Relaxed structures from a DFT study of gaseous Si(allyl)Cl3; name: (allyl)trichlorosilane

They can include metastable forms and fragments. An ion may have rearranged or come apart. Learned potentials proposed many of the starting structures.

The neutral form of Si(allyl)Cl3 (3 C, 3 Cl, 5 H and 1 Si atoms, singlet), relaxed in ωB97X-D3(BJ):
12
pbc="F F F"
Si -1.619 0.379 0.301
C 0.146 0.833 -0.039
C 1.081 -0.297 0.282
C 1.651 -1.078 -0.624
H 0.21 1.114 -1.094
H 0.372 1.721 0.559
H 1.258 -0.484 1.338
H 1.489 -0.928 -1.688
H 2.3 -1.896 -0.334
Cl -2.225 -1.12 -0.927
Cl -2.826 1.989 -0.003
Cl -1.837 -0.234 2.228

The cation of Si(allyl)Cl3 (3 C, 3 Cl, 5 H and 1 Si atoms, charge +1, doublet), relaxed in ωB97X-D3(BJ):
12
pbc="F F F"
Si -1.62 0.299 0.282
C 0.258 0.924 -0.005
C 1.067 -0.191 0.317
C 1.501 -1.116 -0.634
H 0.225 1.223 -1.055
H 0.277 1.75 0.708
H 1.329 -0.359 1.359
H 1.187 -1.037 -1.67
H 2.169 -1.925 -0.358
Cl -1.948 -1.179 -1.028
Cl -2.712 1.92 -0.098
Cl -1.734 -0.309 2.181

The anion of Si(allyl)Cl3 (3 C, 3 Cl, 5 H and 1 Si atoms, charge -1, doublet), relaxed in ωB97X-D3(BJ):
12
pbc="F F F"
Si -1.728 0.288 -0.309
C 0.134 0.671 -0.181
C 0.956 -0.573 -0.223
C 1.597 -1.111 0.811
H 0.362 1.311 -1.038
H 0.297 1.226 0.745
H 0.977 -1.085 -1.183
H 1.572 -0.646 1.793
H 2.141 -2.045 0.714
Cl -1.65 -0.264 -2.529
Cl -2.583 2.221 -0.511
Cl -2.074 0.008 1.911

The neutral form of Si(allyl)Cl2 (3 C, 2 Cl, 5 H and 1 Si atoms, doublet), relaxed in ωB97X-D3(BJ):
11
pbc="F F F"
Si 1.061 -0.11 -1.681
C -0.373 0.31 1.675
C -0.758 0.127 0.419
C -0.176 -0.904 -0.502
H -0.811 1.089 2.289
H 0.392 -0.31 2.131
H -1.514 0.777 -0.012
H -0.948 -1.385 -1.109
H 0.359 -1.68 0.052
Cl 0.138 1.441 -2.665
Cl 2.63 0.645 -0.597

The cation of Si(allyl)Cl2 (3 C, 2 Cl, 5 H and 1 Si atoms, charge +1, singlet), relaxed in ωB97X-D3(BJ):
11
pbc="F F F"
Si -0.336 0.166 1.206
C 1.206 0.359 0.263
C 0.401 -0.52 -0.69
C -0.743 -0.087 -1.266
H 2.107 -0.112 0.644
H 1.38 1.371 -0.102
H 0.655 -1.575 -0.738
H -1.384 -0.773 -1.807
H -1.021 0.964 -1.279
Cl -0.652 -1.444 2.302
Cl -1.613 1.65 1.468

The anion of Si(allyl)Cl2 (3 C, 2 Cl, 5 H and 1 Si atoms, charge -1, singlet), relaxed in ωB97X-D3(BJ):
11
pbc="F F F"
Si -1.536 -0.85 0.921
C 0.306 -0.366 0.489
C 0.374 0.473 -0.733
C 0.563 1.793 -0.778
H 0.699 0.169 1.361
H 0.862 -1.299 0.363
H 0.182 -0.053 -1.667
H 0.737 2.37 0.127
H 0.535 2.338 -1.717
Cl -1.769 -2.221 -0.803
Cl -0.954 -2.353 2.438
